Relaxed structures: amorphous SiO2/HfO2 with an oxide layer of 75% Te and 25% Ti

Each slab has the added oxide between SiO2 below and HfO2 above. Learned potentials melted, quenched and relaxed it. DFT then relaxed only its middle, for up to 12 steps.

A slab (Hf24O112Si24Te6Ti2), relaxed in r2SCAN:
168
Lattice="10.5 0 0 0 10.5 0 0 0 30" pbc="T T F"
O 3.506 0.895 5.367
O 6.03 0.002 5.494
O 0.724 1.404 5.517
O 8.492 1.073 5.595
O 3.828 8.836 5.806
Si 4.524 10.298 6.03
Si 2.151 1.126 6.25
Si 7.138 0.727 6.439
Si 9.848 1.529 6.374
O 7.426 4.479 6.423
O 1.508 7.546 6.367
O 4.62 3.964 6.479
O 1.972 4.996 6.576
O 9.909 5.659 6.657
O 9.697 3.078 6.781
Si 2.565 8.672 6.85
O 6.497 2.115 7.01
Si 0.924 6.165 7.041
O 1.912 10.171 6.971
O 2.488 2.455 7.145
Si 6.124 3.7 7.082
Si 3.104 3.962 7.146
Si 8.919 4.444 7.129
O 7.571 10.186 7.623
O 4.598 0.019 7.668
O 9.974 0.565 7.687
O 3.237 8.404 8.324
Si 8.942 10.105 8.505
O 6.092 4.233 8.625
O 3.309 4.565 8.611
O 0.801 6.593 8.61
O 8.658 4.427 8.747
O 9.435 8.549 8.74
Si 4.135 9.627 8.953
O 5.37 8.626 9.427
Si 4.656 4.168 9.518
Si 10.308 7.449 9.61
O 8.543 0.509 9.748
O 4.601 2.585 9.836
O 6.968 6.398 9.83
Si 8.209 5.319 10.055
O 3.805 0.123 10.162
Si 6.42 7.835 10.35
O 9.43 6.332 10.362
O 7.631 8.822 10.705
O 6.322 0.706 10.798
Si 4.824 1.278 10.753
O 0.58 8.185 10.827
O 4.573 5.082 10.865
Si 7.763 10.427 11.107
O 8.046 4.341 11.346
Te 0.336 1.435 11.602
O 1.483 10.429 11.737
O 9.306 0.061 11.821
Te 3.563 6.554 11.761
O 5.642 7.595 11.8
O 1.849 2.792 11.893
O 4.374 1.709 12.23
Si 0.896 8.933 12.245
O 2.114 5.367 12.298
Si 7.718 3.614 12.796
O 2.229 8.17 12.849
O 8.183 2.092 12.928
O 6.089 3.705 12.91
O 7.271 10.067 12.852
Ti 6.023 8.796 13.289
Si 4.963 2.662 13.384
Te 1.872 3.857 13.439
O 0.199 1.529 13.493
O 4.273 6.361 13.528
O 10.374 9.155 13.486
O 4.42 9.668 13.491
Hf 9.004 0.347 13.852
O 3.666 3.538 13.93
O 8.436 4.431 14.018
O 5.543 1.727 14.536
Te 2.868 9.598 14.546
O 6.562 8.147 14.777
Si 3.677 6.463 15.054
O 2.282 5.684 15.325
O 3.555 8.055 15.474
O 3.349 0.677 15.568
O 8.462 10.154 15.588
Si 8.48 4.556 15.652
Si 4.868 1.274 15.954
O 7.215 5.501 16.023
O 9.813 5.522 15.952
Te 10.068 7.404 15.997
O 4.606 5.685 16.142
O 8.627 3.201 16.491
O 5.609 10.451 16.456
Hf 7.046 9.175 16.59
O 4.913 2.543 16.878
Si 6.002 5.867 17.009
O 0.985 7.337 17.204
O 8.682 7.863 17.167
O 5.935 7.46 17.393
Hf 2.328 5.543 17.483
O 6.075 4.907 18.318
O 3.265 4.088 18.392
O 0.736 4.693 18.436
O 3.237 6.966 18.382
O 10.403 1.913 18.58
O 6.98 1.963 18.606
O 7.198 9.672 18.589
Te 8.673 2.874 18.694
O 3.291 1.683 18.838
O 10.408 9.527 18.834
Hf 4.979 2.916 18.875
O 3.325 9.307 19.006
Hf 1.692 2.903 19.177
Hf 1.533 8.165 19.247
Ti 8.678 8.339 19.241
Hf 4.977 7.971 19.262
O 9.923 7.078 19.411
O 7.274 7.26 19.616
Hf 3.388 0.288 20.348
Hf 10.398 0.34 20.339
Hf 6.907 0.366 20.274
O 5.187 1.365 20.299
O 8.668 1.555 20.334
Hf 0.128 5.459 20.393
Hf 6.624 5.464 20.408
O 5 6.616 20.549
O 1.61 6.734 20.527
O 1.589 1.387 20.557
O 5.397 3.913 20.66
O 8.626 4.602 20.657
O 5.274 9.416 20.721
O 1.434 3.947 20.811
O 1.568 9.445 20.836
O 8.634 9.462 20.788
O 6.883 5.332 22.45
O 3.387 0.081 22.462
O 6.89 0.082 22.463
O 10.392 0.083 22.457
O 3.378 5.333 22.454
O 10.393 5.332 22.454
O 6.887 8.056 22.646
O 10.386 8.057 22.649
O 3.39 2.805 22.654
O 6.894 2.807 22.651
O 10.392 2.805 22.656
O 3.385 8.056 22.655
Hf 1.64 3.923 22.942
Hf 5.14 3.922 22.936
Hf 8.643 3.92 22.938
Hf 1.636 9.174 22.942
Hf 5.137 9.173 22.945
Hf 8.638 9.174 22.942
Hf 3.391 1.336 24.045
Hf 6.892 1.339 24.045
Hf 10.392 1.334 24.046
Hf 3.383 6.584 24.039
Hf 6.885 6.586 24.034
Hf 10.386 6.587 24.039
O 1.639 0.042 24.417
O 5.14 0.043 24.418
O 8.645 0.043 24.415
O 1.637 5.293 24.416
O 5.133 5.293 24.404
O 8.636 5.295 24.405
O 1.643 2.485 24.472
O 5.144 2.486 24.465
O 8.641 2.486 24.472
O 1.632 7.736 24.469
O 5.138 7.733 24.467
O 8.633 7.735 24.466

A slab (Hf24O112Si24Te6Ti2), relaxed in r2SCAN:
168
Lattice="10.5 0 0 0 10.5 0 0 0 30" pbc="T T F"
O 4.682 3.587 5.384
O 3.889 1.062 5.468
O 7.399 4.626 5.496
O 5.248 6.187 5.462
O 4.439 8.883 5.559
O 2.062 2.992 5.821
O 0.279 1.008 5.901
Si 5.783 4.693 5.88
Si 3.622 2.554 6.107
O 9.86 3.636 6.072
O 9.553 6.292 6.23
O 8.658 9.953 6.157
Si 5.192 7.603 6.256
Si 4.602 10.347 6.266
O 6.201 0.14 6.433
Si 0.587 2.57 6.393
Si 8.778 4.847 6.397
O 6.732 8.081 6.534
O 0.325 8.695 6.668
Si 10.162 10.208 6.698
Si 7.301 9.563 6.936
Si 10.303 7.266 7.322
O 5.727 4.439 7.472
O 4.367 7.405 7.627
O 3.867 2.398 7.727
O 4.069 10.345 7.811
O 8.222 4.952 7.943
O 1.017 6.368 7.938
O 0.714 2.523 8.009
O 10.142 0.188 8.252
O 7.586 9.566 8.539
Si 6.739 4.906 8.63
O 9.318 7.638 8.566
Si 4.22 1.172 8.753
Si 10.347 1.604 9.02
Si 4.479 6.776 9.1
O 3.232 5.767 9.233
O 5.973 6.165 9.274
O 8.927 2.328 9.362
Si 1.721 6.375 9.375
O 5.637 1.143 9.492
Si 8.52 8.65 9.539
O 6.792 3.752 9.752
O 3.093 1.089 9.915
O 1.816 7.944 9.855
O 4.383 7.956 10.194
O 0.543 1.555 10.475
Si 7.922 2.892 10.521
O 1.158 5.505 10.637
O 7.601 7.816 10.575
O 9.532 9.458 10.572
Si 5.974 0.793 11.048
Si 2.988 8.201 10.972
O 7.336 1.573 11.307
O 6.056 9.735 11.367
Si 3.215 0.707 11.483
O 8.479 3.8 11.72
O 2.991 9.626 11.673
O 3.288 4.334 11.787
Si 2.158 5.549 11.942
Si 6.905 8.459 11.906
O 4.675 1.261 11.956
Si 0.585 1.677 12.081
O 2.795 7.029 12.054
Si 9.574 9.573 12.201
O 2.139 1.384 12.459
O 10.038 0.571 12.661
O 0.326 3.075 12.784
O 5.986 3.672 12.79
O 6.114 7.404 12.782
O 8.115 9.173 12.764
O 0.141 8.579 12.971
O 1.42 5.351 13.345
Te 4.262 3.83 13.368
Ti 7.883 4.031 13.48
O 4.306 5.697 13.73
Si 0.315 4.285 13.867
O 9.398 5.041 13.872
O 8.323 2.574 14.428
O 6.989 5.416 14.596
Te 5.641 6.687 14.692
Te 10.423 8.211 14.874
O 9.234 9.605 15.243
O 0.732 3.808 15.337
O 1.453 9.082 15.467
Hf 8.997 1.092 15.685
O 4.861 5.741 16.269
O 0.275 1.167 16.644
Ti 1.752 10.457 16.805
O 7.666 1.182 16.944
Te 10.156 4.465 16.932
O 3.376 0.527 17.02
O 0.475 6.169 17.006
O 4.034 3.132 17.113
Te 5.611 4.084 17.062
O 0.79 3.55 18.06
O 1.349 10.126 18.493
O 5.98 2.728 18.649
Hf 4.156 1.558 18.699
O 5.441 5.147 18.663
O 5.746 0.19 18.808
O 9.045 2.657 18.764
O 9.31 5.314 18.805
O 2.344 7.839 18.758
O 9.34 7.827 18.825
O 9.199 0.122 18.887
O 5.65 7.836 18.86
Hf 0.29 1.533 18.998
Hf 7.508 1.334 19.093
O 2.386 5.351 19.067
Hf 0.675 6.617 19.128
Te 7.643 6.835 19.059
O 2.249 2.004 19.169
Hf 3.971 6.713 19.284
Hf 2.15 3.799 20.304
Hf 2.204 9.322 20.299
Hf 5.642 9.336 20.303
O 4.077 2.949 20.371
Hf 5.749 4.003 20.404
Hf 9.2 3.974 20.361
Hf 9.35 9.306 20.359
O 3.882 0.181 20.53
O 7.525 8.153 20.471
O 0.348 2.828 20.636
O 7.47 5.528 20.619
O 0.561 8.116 20.586
O 7.453 2.883 20.679
O 3.926 8.173 20.702
O 7.458 0.125 20.793
O 0.5 0.193 20.78
O 0.454 5.381 20.775
O 4.23 5.505 20.866
O 2.234 4.308 22.444
O 5.733 4.308 22.444
O 9.228 4.31 22.447
O 2.244 9.558 22.44
O 5.745 9.558 22.445
O 9.239 9.56 22.441
O 2.236 1.587 22.634
O 5.738 1.586 22.641
O 9.237 1.59 22.638
O 2.238 6.837 22.638
O 5.74 6.837 22.64
O 9.239 6.838 22.639
Hf 0.487 0.475 22.92
Hf 3.987 0.473 22.924
Hf 7.488 0.473 22.927
Hf 0.487 5.724 22.927
Hf 3.988 5.724 22.925
Hf 7.487 5.722 22.928
Hf 2.234 3.059 24.027
Hf 5.734 3.061 24.029
Hf 9.234 3.06 24.031
Hf 2.241 8.311 24.026
Hf 5.742 8.311 24.03
Hf 9.241 8.311 24.028
O 3.982 1.916 24.45
O 0.479 4.355 24.401
O 3.983 4.358 24.401
O 7.477 4.355 24.404
O 3.989 7.167 24.45
O 0.49 9.607 24.393
O 3.992 9.609 24.401
O 7.493 9.607 24.403
O 0.486 1.912 24.451
O 7.486 1.913 24.455
O 0.491 7.165 24.454
O 7.492 7.163 24.455

A slab (Hf24O112Si24Te6Ti2), relaxed in r2SCAN:
168
Lattice="10.5 0 0 0 10.5 0 0 0 30" pbc="T T F"
O 6.337 0.711 5.339
O 6.951 3.549 5.269
O 4.456 2.57 5.64
O 8.089 6.135 5.595
O 9.718 8.455 5.652
Si 6.037 2.273 5.781
O 7.079 8.586 5.821
O 1.895 8.942 5.803
O 0.237 0.528 5.946
Si 7.242 4.876 6.242
Si 8.378 7.651 6.187
Si 0.393 9.435 6.245
O 2.039 2.406 6.277
O 3.613 6.975 6.331
O 4.548 9.423 6.311
Si 6.135 9.835 6.261
O 5.799 5.492 6.635
Si 3.227 8.515 6.659
O 9.952 2.892 6.767
Si 0.662 1.818 6.852
Si 3.451 2.865 6.896
O 3.433 4.455 7.178
Si 4.321 5.8 7.201
O 6.229 2.314 7.378
O 8.01 4.345 7.586
O 8.595 7.397 7.774
O 6.647 10.227 7.758
O 0.296 9.447 7.858
Si 8.977 3.139 8.05
O 2.76 8.645 8.232
O 3.767 2.085 8.313
Si 6.831 1.205 8.379
O 0.946 1.65 8.463
O 8.358 1.677 8.481
O 4.397 6.359 8.698
Si 1.286 8.733 8.92
O 0.512 7.299 9.097
Si 9.355 7.3 9.195
O 9.813 3.434 9.407
O 5.969 1.359 9.714
Si 4.409 1.812 9.794
Si 0.347 2.254 9.829
O 9.009 5.906 9.952
O 2.751 5.204 10.214
O 8.839 8.507 10.174
Si 3.954 6.275 10.254
O 1.418 9.569 10.251
O 3.674 0.604 10.582
O 1.509 2.979 10.645
O 10.292 1.071 10.78
O 4.397 3.079 10.812
O 5.253 5.821 11.133
O 3.329 7.546 11.084
Si 1.83 4.427 11.267
Si 0.653 10.358 11.417
Si 9.488 5.648 11.48
O 0.557 5.318 11.623
Si 8.898 8.545 11.822
Si 3.443 0.378 12.174
O 8.731 4.369 12.157
O 10.279 9.313 12.231
O 9.158 7.006 12.283
O 1.822 0.391 12.408
Si 4.069 3.195 12.408
O 2.675 4.032 12.598
O 7.752 9.363 12.562
Si 3.376 7.96 12.688
O 4.034 9.476 12.703
Si 5.42 5.726 12.755
O 3.992 1.682 12.986
O 5.127 4.153 13.162
O 6.91 5.899 13.33
O 4.43 6.874 13.356
O 2.023 8.012 13.548
O 9.727 1.023 13.814
Te 8.021 4.339 13.923
O 6.91 1.344 14.297
Hf 8.172 10.328 14.32
O 10.051 3.523 14.524
Te 0.775 1.704 14.59
O 9.405 8.519 14.788
O 8.905 5.671 14.913
Ti 0.766 8.595 14.928
O 7.02 8.942 15.308
O 0.9 10.444 15.487
Ti 8.086 7.259 15.684
Te 5.275 8.421 15.892
O 6.261 6.772 16.007
O 5.313 0.256 16.13
Te 6.539 1.704 16.223
O 0.662 2.322 16.43
Te 10.174 4.127 16.434
O 0.996 7.739 16.367
O 8.12 0.646 16.495
O 8.538 3.558 16.893
O 2.911 10.011 17.015
O 4.182 2.33 17.146
O 8.781 7.059 17.222
O 5.318 8.755 17.713
Hf 1.12 0.023 17.784
O 9.823 9.562 17.76
Hf 4.329 0.278 18.043
Hf 10.391 7.628 18.385
O 6.388 1.15 18.485
Te 3.137 3.156 18.479
O 0.559 5.723 18.622
Hf 8.425 0.324 18.725
O 10.428 1.359 18.751
O 2.592 1.358 18.887
O 1.451 8.909 19.057
O 5.493 6.165 19.192
O 7.483 9.099 19.336
O 4.555 3.175 19.703
Hf 5.573 8.062 19.75
O 4.154 9.725 19.778
O 8.351 2.096 20.031
O 2.767 4.977 20.213
O 9.593 7.331 20.176
Hf 6.414 2.084 20.481
Hf 0.887 5.499 20.554
O 9.303 10.369 20.589
Hf 10.365 1.67 20.745
Hf 4.684 5.29 20.729
Hf 2.541 8.948 20.822
O 3.997 7.396 20.864
O 0.632 3.564 21.076
Hf 8.456 8.67 21.098
O 1.35 0.238 21.251
O 6.48 0.331 21.282
O 6.253 3.93 21.284
O 1.415 7.308 21.289
O 6.76 7.478 21.274
O 4.988 2.012 22.886
O 10.239 2.012 22.879
O 4.989 5.512 22.887
O 10.239 5.513 22.881
O 4.99 9.011 22.886
O 10.24 9.011 22.881
O 2.267 2.007 23.081
O 7.515 2.007 23.082
O 2.267 5.507 23.08
O 7.516 5.508 23.081
O 2.268 9.007 23.078
O 7.517 9.006 23.082
Hf 1.155 0.257 23.365
Hf 6.404 0.256 23.371
Hf 1.154 3.757 23.364
Hf 6.403 3.757 23.37
Hf 1.154 7.257 23.364
Hf 6.403 7.257 23.37
Hf 3.74 2.006 24.471
Hf 8.992 2.006 24.465
Hf 3.739 5.506 24.47
Hf 8.991 5.507 24.466
Hf 3.739 9.005 24.469
Hf 8.992 9.005 24.468
O 5.035 0.259 24.843
O 10.287 0.261 24.838
O 5.035 3.759 24.844
O 10.287 3.758 24.837
O 5.035 7.26 24.844
O 10.287 7.26 24.838
O 2.595 0.257 24.893
O 7.847 0.257 24.893
O 2.594 3.758 24.892
O 7.846 3.757 24.892
O 2.594 7.257 24.891
O 7.846 7.256 24.895

A slab (Hf24O112Si24Te6Ti2), relaxed in r2SCAN:
168
Lattice="10.5 0 0 0 10.5 0 0 0 30" pbc="T T F"
O 7.549 8.555 5.268
O 9.002 6.321 5.449
O 10.416 8.448 5.405
O 5.518 10.246 5.612
O 6.22 2.295 5.8
Si 8.935 7.883 5.809
O 3.552 1.296 5.909
O 8.865 1.651 5.993
O 2.268 9.375 6.021
O 0.997 1.225 6.138
O 2.024 6.709 6.062
O 0.493 4.634 6.208
Si 5.123 1.172 6.29
O 8.237 4.099 6.259
Si 1.264 8.144 6.308
Si 6.49 9.203 6.347
Si 2.34 0.419 6.544
Si 7.66 2.62 6.511
Si 9.44 5.14 6.478
Si 1.809 5.321 6.928
Si 10.136 1.412 6.963
O 3.163 4.462 7.23
O 5.609 8.139 7.202
O 8.773 8.165 7.417
O 7.305 10.165 7.395
O 9.89 0.076 7.841
O 5.156 1.197 7.927
O 0.75 8.021 7.858
O 10.246 2.674 7.991
O 9.471 5.821 7.955
O 7.465 2.416 8.116
Si 8.641 9.618 8.12
O 2.434 0.303 8.153
O 1.423 5.681 8.481
O 5.323 3.706 8.628
Si 4.047 4.688 8.622
O 4.529 6.225 8.634
Si 0.167 6.698 8.654
Si 5.025 7.752 8.678
Si 6.013 2.256 8.825
O 3.753 8.69 9.095
Si 2.808 9.95 9.498
Si 10.281 2.825 9.606
O 6.225 7.858 9.736
O 8.432 9.372 9.694
O 1.351 2.64 9.974
O 3.293 4.424 10.025
O 9.778 4.285 10.169
O 0.062 7.141 10.181
O 6.183 1.849 10.346
O 1.502 9.365 10.278
O 9.459 1.736 10.505
O 3.544 0.422 10.567
Si 7.261 8.714 10.609
Si 2.264 3.582 10.918
Si 0.973 8.119 11.159
O 6.458 9.897 11.321
Si 6.356 0.952 11.68
Si 10.145 4.623 11.742
O 7.882 7.732 11.707
O 1.27 4.553 11.759
O 3.084 2.651 11.936
O 2.191 7.328 11.858
Si 3.526 1.094 12.056
Si 9.217 1.863 12.126
O 10.368 8.521 12.279
O 7.682 1.45 12.449
O 9.627 5.962 12.454
O 5.055 1.127 12.606
O 9.455 3.411 12.573
Si 9.158 7.508 12.66
O 10.197 0.97 13.018
O 2.54 0.324 13.065
Te 3.336 6.484 13.226
Ti 1.156 0.874 14.128
O 2.384 5.283 14.218
O 8.755 7.73 14.189
O 3.449 7.88 14.413
O 1.638 2.501 14.798
O 7.207 9.718 15.05
O 0.838 7.337 15.404
Te 7.359 1.032 15.534
O 0.928 10.252 15.482
Te 0.085 5.679 15.596
O 4.358 2.208 15.825
Te 7.843 7.885 15.866
Te 2.849 3.248 16.09
Hf 2.415 8.55 16.142
O 9.119 1.094 16.171
O 3.774 9.976 16.227
O 8.926 6.288 16.404
O 8.968 8.924 16.916
O 0.999 4.992 17.088
Ti 10.229 10.26 17.116
O 6.447 0.966 17.162
O 2.327 1.968 17.408
Hf 4.24 0.815 17.507
O 0.997 9.059 17.613
O 3.006 7.645 17.719
O 10.438 0.498 18.793
O 4.963 2.384 18.843
O 2.792 0.061 19.021
O 7.859 3.157 19.032
O 5.328 10.192 19.016
O 0.222 6.808 19.074
O 5.688 6.97 19.14
O 0.139 3.269 19.186
Hf 1.228 4.996 19.193
Te 6.745 8.612 19.215
O 7.939 10.354 19.222
Hf 1.811 8.171 19.286
Hf 6.873 1.566 19.369
Hf 1.598 1.759 19.528
O 2.666 3.615 19.557
O 2.678 6.276 19.868
O 8.256 8.309 20.477
Hf 4.332 3.167 20.603
Hf 9.148 3.42 20.558
Hf 4.429 6.815 20.626
Hf 9.465 10.4 20.614
O 8.313 5.24 20.671
Hf 9.51 6.749 20.704
O 3.191 8.576 20.749
Hf 4.112 10.354 20.675
O 3.042 1.585 21.016
O 8.306 1.574 20.978
O 0.349 8.697 20.956
O 5.731 8.712 21.004
O 0.388 1.399 21.11
O 5.64 1.535 21.104
O 5.169 4.978 21.068
O 0.38 5.071 21.079
O 9.704 3.32 22.744
O 9.704 6.813 22.743
O 9.707 10.312 22.743
O 4.452 3.317 22.754
O 4.453 6.814 22.753
O 4.457 10.314 22.752
O 1.732 3.309 22.945
O 6.979 3.313 22.948
O 1.732 6.809 22.948
O 6.981 6.811 22.949
O 1.734 10.309 22.942
O 6.982 10.312 22.944
Hf 0.622 1.558 23.227
Hf 5.869 1.561 23.237
Hf 0.618 5.059 23.23
Hf 5.867 5.063 23.239
Hf 0.621 8.558 23.228
Hf 5.87 8.562 23.237
Hf 3.202 3.308 24.338
Hf 8.456 3.312 24.331
Hf 3.204 6.808 24.338
Hf 8.458 6.81 24.332
Hf 3.204 10.308 24.335
Hf 8.458 10.31 24.329
O 4.5 1.562 24.709
O 9.752 1.564 24.697
O 4.497 5.063 24.712
O 9.75 5.064 24.704
O 4.499 8.561 24.708
O 9.752 8.56 24.7
O 2.057 1.557 24.759
O 7.312 1.561 24.759
O 2.056 5.056 24.76
O 7.31 5.061 24.762
O 2.057 8.56 24.759
O 7.311 8.563 24.76

A slab (Hf24O112Si24Te6Ti2), relaxed in r2SCAN:
168
Lattice="10.5 0 0 0 10.5 0 0 0 30" pbc="T T F"
O 5.884 4.93 5.341
O 6.747 2.186 5.427
O 7.482 9.965 5.494
O 4.007 6.961 5.626
O 6.456 7.503 5.639
O 4.28 2.982 5.79
O 2.08 8.963 5.834
O 2.395 1.121 5.909
Si 5.82 3.424 5.997
O 1.711 3.65 5.994
O 1.597 6.34 5.963
Si 5.43 6.338 6.069
Si 7.099 0.85 6.294
Si 2.645 7.499 6.315
Si 7.484 8.54 6.305
Si 2.865 2.581 6.43
O 9.919 5.189 6.413
O 8.898 7.745 6.352
Si 1.023 4.974 6.605
Si 1.762 10.338 6.664
O 0.201 0.15 6.994
O 5.765 0.5 7.194
Si 9.241 6.435 7.242
O 8.332 1.097 7.314
O 6.34 3.605 7.538
O 5.428 6.012 7.684
O 7.943 5.783 7.934
O 2.886 7.628 7.92
O 7.07 8.876 7.853
O 3.097 2.569 8.03
Si 9.657 0.679 8.124
O 2.472 10.2 8.108
O 1.308 4.886 8.207
Si 6.574 5.019 8.321
O 10.321 6.966 8.363
Si 6.027 9.979 8.444
Si 3.154 8.936 8.842
O 10.076 2.051 8.918
O 4.735 9.194 8.972
O 9.383 9.963 9.178
Si 0.577 5.864 9.285
Si 3.225 2.52 9.623
O 6.625 0.154 9.783
O 6.455 4.979 9.904
O 4.48 1.588 10.057
O 9.862 5.141 10.083
O 1.868 1.934 10.247
O 3.517 3.974 10.299
O 2.6 8.834 10.33
Si 0.279 1.944 10.438
O 1.6 6.441 10.368
O 6.993 2.508 10.563
Si 5.935 1.287 10.689
Si 9.679 9.704 10.753
O 0.108 8.434 11.014
Si 6.771 3.995 11.123
O 10.367 0.586 11.225
Si 1.622 7.863 11.168
O 10.332 3.087 11.484
Si 9.682 4.551 11.567
O 8.348 9.409 11.686
Si 3.883 4.275 11.851
O 8.086 4.449 11.941
O 5.484 3.96 12.093
O 3.71 5.838 12.223
O 5.765 0.947 12.264
O 10.301 5.506 12.71
O 2.061 7.802 12.687
O 2.994 3.346 12.827
O 7.627 7.215 13.566
Te 8.078 9.046 13.553
Si 5.718 1.259 13.856
Te 2.903 6.387 13.886
O 9.772 8.497 14.083
Hf 9.463 6.378 14.238
O 7.181 1.976 14.283
O 4.295 7.501 14.405
O 4.749 2.41 14.457
Si 3.28 3.253 14.478
O 5.343 10.374 14.538
Te 6.791 3.831 14.786
O 3.88 4.758 14.8
O 8.596 4.656 14.991
O 2.158 2.607 15.339
O 2.099 8.906 15.319
O 0.356 6.488 15.607
Hf 4.15 9.223 15.608
Te 0.102 1.314 16.471
Te 6.036 6.546 16.509
O 6.851 3.73 16.636
Te 1.155 7.958 16.638
O 5.727 8.376 16.561
O 9.171 0.067 16.693
O 7.949 6.583 16.811
O 9.772 2.937 16.897
O 2.742 6.972 17.011
O 3.69 10.226 17.21
Hf 8.757 4.604 17.301
O 5.285 6.163 18.188
O 0.408 0.887 18.305
O 10.058 5.664 18.451
Hf 8.821 10.251 18.748
O 7.707 1.376 18.765
O 2.162 4.851 18.789
O 9.876 8.358 18.796
O 1.998 8.609 18.836
O 7.699 5.141 18.93
O 7.484 8.605 18.885
Hf 3.274 6.745 19.034
Hf 3.365 10.234 19.129
O 2.717 1.778 19.183
Ti 8.661 6.938 19.292
O 5.173 3.117 19.533
Ti 3.33 3.579 19.518
O 4.367 8.318 19.669
O 5.113 0.164 19.962
O 10.277 3.261 20.105
Hf 6.494 1.657 20.242
Hf 0.6 5.052 20.232
O 4.188 5.292 20.209
Hf 0.869 1.614 20.272
Hf 6.18 4.946 20.265
Hf 0.662 8.603 20.374
Hf 6.166 8.805 20.372
O 10.077 10.437 20.378
O 1.95 6.815 20.698
O 9.818 6.766 20.706
O 7.086 6.867 20.731
O 2.074 10.276 20.822
O 2.16 3.447 20.922
O 7.299 3.398 20.93
O 7.429 10.342 20.886
O 0.875 1.609 22.487
O 6.126 1.607 22.489
O 0.871 5.096 22.497
O 6.122 5.096 22.491
O 0.873 8.595 22.487
O 6.124 8.597 22.485
O 3.399 1.599 22.678
O 8.649 1.603 22.686
O 3.396 5.095 22.691
O 8.647 5.1 22.694
O 3.395 8.593 22.676
O 8.647 8.601 22.682
Hf 2.28 3.346 22.977
Hf 7.531 3.35 22.979
Hf 2.279 6.844 22.976
Hf 7.532 6.849 22.974
Hf 2.284 10.347 22.964
Hf 7.534 10.351 22.973
Hf 4.865 1.596 24.069
Hf 10.119 1.6 24.072
Hf 4.867 5.094 24.074
Hf 10.115 5.099 24.081
Hf 4.864 8.594 24.064
Hf 10.116 8.6 24.069
O 6.155 3.348 24.448
O 6.155 6.848 24.441
O 0.906 6.851 24.448
O 6.155 10.347 24.436
O 0.907 10.351 24.431
O 0.907 3.346 24.451
O 3.716 3.342 24.503
O 8.968 3.349 24.508
O 3.717 6.849 24.5
O 8.966 6.854 24.502
O 3.717 10.344 24.489
O 8.968 10.35 24.5
